Relaxed structures: Pmn21 Cu2MgSiSe4(110) on P63mc ZnO(10-10)

1 cell of Cu2MgSiSe4(110) on 4 of ZnO(10-10), with [001] along [1-210]; the film is strained by −0.1% and −0.5% in the plane and +0.2% along its normal. The learned potential PET-MAD placed the film on the substrate, for up to three pairs of terminations. DFT then relaxed up to 6 Å on each side of the interface, with the rest of the substrate held and the rest of the film rigid, and the same atoms of each slab alone.

The strained slab of Pmn21 Cu2MgSiSe4(110) alone (20 Cu, 10 Mg, 40 Se and 10 Si atoms), relaxed in r2SCAN+rVV10:
80
Lattice="6.4641 0 0 0 10.4037 0 0 0 38.4" pbc="T T F"
Se 5.353 5.017 6.715
Se 2.38 2.347 7.289
Cu 4.596 3.055 7.757
Mg 1.115 4.479 7.766
Se 5.437 8.478 7.919
Si 4.756 6.394 8.437
Se 2.445 6.501 8.482
Cu 1.141 8.46 8.674
Se 5.758 1.62 9.199
Si 1.6 1.715 9.321
Se 2.453 10.05 9.746
Cu 4.88 9.833 9.77
Cu 1.473 5.492 10.441
Se 5.543 5.652 10.499
Se 2.205 3.221 10.956
Mg 4.802 3.202 10.989
Mg 1.566 9.196 11.995
Se 5.474 9.246 12.005
Se 2.344 6.771 12.358
Cu 4.726 7.013 12.361
Cu 1.501 2.411 13.108
Se 5.581 2.371 13.323
Si 4.786 0.253 13.67
Se 2.493 0.329 13.772
Se 5.729 6.02 14.308
Si 1.554 6.105 14.407
Se 2.353 3.986 14.748
Cu 4.733 3.943 14.974
Cu 1.493 9.74 15.718
Se 5.578 9.992 15.717
Se 2.244 7.504 16.084
Mg 4.824 7.549 16.125
Mg 1.586 3.198 17.095
Se 5.476 3.236 17.15
Se 2.344 0.756 17.511
Cu 4.726 0.999 17.514
Cu 1.501 6.8 18.261
Se 5.581 6.761 18.475
Si 4.786 4.642 18.822
Se 2.493 4.719 18.924
Se 5.729 0.006 19.46
Si 1.554 0.091 19.56
Se 2.353 8.376 19.901
Cu 4.733 8.333 20.127
Cu 1.493 3.726 20.87
Se 5.578 3.978 20.87
Se 2.244 1.49 21.237
Mg 4.824 1.535 21.277
Mg 1.586 7.587 22.247
Se 5.476 7.625 22.302
Se 2.344 5.146 22.663
Cu 4.726 5.388 22.666
Cu 1.501 0.786 23.413
Se 5.581 0.747 23.628
Si 4.786 9.031 23.975
Se 2.493 9.108 24.077
Se 5.729 4.395 24.613
Si 1.554 4.481 24.712
Se 2.353 2.361 25.053
Cu 4.733 2.319 25.279
Cu 1.493 8.115 26.023
Se 5.578 8.367 26.022
Se 2.244 5.88 26.389
Mg 4.824 5.924 26.43
Mg 1.587 1.498 27.388
Se 5.464 1.499 27.418
Se 2.315 9.453 27.905
Cu 4.725 9.665 27.963
Cu 1.686 5.321 28.633
Se 5.703 5.055 28.66
Si 4.837 2.99 29.063
Se 2.535 3.097 29.165
Cu 4.336 6.607 29.716
Se 5.66 8.584 29.907
Si 1.503 8.709 29.965
Se 2.19 6.638 30.522
Mg 4.348 0.214 30.636
Cu 1.374 1.651 30.597
Se 5.621 2.352 31.087
Se 2.106 10.106 31.666
